Relaxed crystal structures

VFeBi (F-43m), relaxed in r2SCAN:
{"group": "F-43m", "cell": {"a": 6.126}, "sites": [["V", "4a", 0, 0, 0], ["Bi", "4b", 0.5, 0.5, 0.5], ["Fe", "4c", 0.25, 0.25, 0.25]]}

ScVCo2Bi2 (I-42d), relaxed in r2SCAN:
{"group": "I-42d", "cell": {"a": 6.018, "c": 12.086}, "sites": [["Sc", "4a", 0, 0, 0], ["V", "4b", 0, 0, 0.5], ["Co", "8d", 0.2775, 0.25, 0.125], ["Bi", "8c", 0, 0, 0.2462]]}

TiVCo2SnBi (P-4m2), relaxed in r2SCAN:
{"group": "P-4m2", "cell": {"a": 4.154, "c": 5.878}, "sites": [["Ti", "1a", 0, 0, 0], ["Bi", "1b", 0.5, 0.5, 0], ["V", "1c", 0.5, 0.5, 0.5], ["Sn", "1d", 0, 0, 0.5], ["Co", "2g", 0, 0.5, 0.2595]]}

TiVCo2SnBi (I-4), no spin, relaxed in r2SCAN:
{"group": "I-4", "cell": {"a": 5.876, "c": 11.762}, "sites": [["Ti", "2a", 0, 0, 0], ["Ti", "2c", 0, 0.5, 0.25], ["V", "2b", 0, 0, 0.5], ["V", "2d", 0, 0.5, 0.75], ["Sn", "4e", 0, 0, 0.2484], ["Bi", "4f", 0, 0.5, 0.0021], ["Co", "8g", 0.2609, 0.2498, 0.1258]]}

TiTaVCo3Sn2Bi (Cm), relaxed in r2SCAN:
{"group": "Im", "cell": {"a": 12.527, "b": 4.167, "c": 5.891, "beta": 89.55}, "sites": [["V", "2a", 0, 0, 0], ["Ti", "2a", 0.3261, 0, 0.0158], ["Ta", "2a", 0.6551, 0, 0.0057], ["Sn", "2a", -0.0114, 0, 0.4998], ["Bi", "2a", 0.3296, 0, 0.5158], ["Sn", "2a", 0.6627, 0, 0.506], ["Co", "2a", 0.4984, 0, 0.7511], ["Co", "2a", 0.8276, 0, 0.7619], ["Co", "2a", 0.1518, 0, 0.7585]]}

TiTaVCo3Sn2Bi (Cm), relaxed in PBEsol:
{"group": "Im", "cell": {"a": 12.461, "b": 4.144, "c": 5.861, "beta": 89.51}, "sites": [["V", "2a", 0, 0, 0], ["Ti", "2a", 0.3264, 0, 0.0141], ["Ta", "2a", 0.6557, 0, 0.0043], ["Sn", "2a", -0.0112, 0, 0.499], ["Bi", "2a", 0.3302, 0, 0.5146], ["Sn", "2a", 0.663, 0, 0.5046], ["Co", "2a", 0.4985, 0, 0.7503], ["Co", "2a", 0.8277, 0, 0.7608], ["Co", "2a", 0.1526, 0, 0.757]]}

ZrTaVCo3Sn2Bi (Cm), relaxed in r2SCAN:
{"group": "Im", "cell": {"a": 12.618, "b": 4.231, "c": 5.972, "beta": 89.71}, "sites": [["V", "2a", 0, 0, 0], ["Zr", "2a", 0.3271, 0, 0.0198], ["Ta", "2a", 0.6571, 0, 0.007], ["Sn", "2a", -0.0064, 0, 0.4994], ["Bi", "2a", 0.3307, 0, 0.5212], ["Sn", "2a", 0.6596, 0, 0.5062], ["Co", "2a", 0.5012, 0, 0.7528], ["Co", "2a", 0.8299, 0, 0.7739], ["Co", "2a", 0.1511, 0, 0.7589]]}

TiTaVCo3Ge2Bi (Cm), relaxed in r2SCAN:
{"group": "Im", "cell": {"a": 12.178, "b": 4.018, "c": 5.734, "beta": 89.12}, "sites": [["V", "2a", 0, 0, 0], ["Ti", "2a", 0.3214, 0, 0.0015], ["Ta", "2a", 0.6466, 0, 0.0021], ["Ge", "2a", -0.0156, 0, 0.4958], ["Bi", "2a", 0.3262, 0, 0.5039], ["Ge", "2a", 0.6584, 0, 0.5014], ["Co", "2a", 0.4973, 0, 0.7475], ["Co", "2a", 0.8226, 0, 0.7359], ["Co", "2a", 0.1438, 0, 0.7608]]}

TiTaVIr3Ge2Bi (Cm), relaxed in r2SCAN:
{"group": "Im", "cell": {"a": 12.813, "b": 4.236, "c": 6.041, "beta": 89.34}, "sites": [["V", "2a", 0, 0, 0], ["Ti", "2a", 0.3264, 0, -0.0035], ["Ta", "2a", 0.654, 0, 0.0019], ["Ge", "2a", -0.0103, 0, 0.4918], ["Bi", "2a", 0.3286, 0, 0.504], ["Ge", "2a", 0.6637, 0, 0.4997], ["Ir", "2a", 0.5021, 0, 0.7474], ["Ir", "2a", 0.8277, 0, 0.7333], ["Ir", "2a", 0.1482, 0, 0.7588]]}

Zr2VCo2IrGeBi2 (Imm2), relaxed in r2SCAN:
{"group": "Imm2", "cell": {"a": 13.027, "b": 4.229, "c": 6.119}, "sites": [["V", "2a", 0, 0, 0], ["Ge", "2a", 0, 0, 0.5283], ["Ir", "2b", 0, 0.5, 0.2659], ["Zr", "4c", 0.3433, 0, 0.036], ["Bi", "4c", 0.3255, 0, 0.5296], ["Co", "4c", 0.1485, 0, 0.782]]}

ZrTaVIr3Sn2Bi (Cm), relaxed in r2SCAN:
{"group": "Im", "cell": {"a": 13.228, "b": 4.418, "c": 6.225, "beta": 90.17}, "sites": [["V", "2a", 0, 0, 0], ["Zr", "2a", 0.3292, 0, 0.0062], ["Ta", "2a", 0.6689, 0, 0], ["Bi", "2a", -0.0038, 0, 0.4945], ["Sn", "2a", 0.3339, 0, 0.51], ["Sn", "2a", 0.6659, 0, 0.4979], ["Ir", "2a", 0.5042, 0, 0.7373], ["Ir", "2a", 0.8323, 0, 0.7711], ["Ir", "2a", 0.1611, 0, 0.749]]}
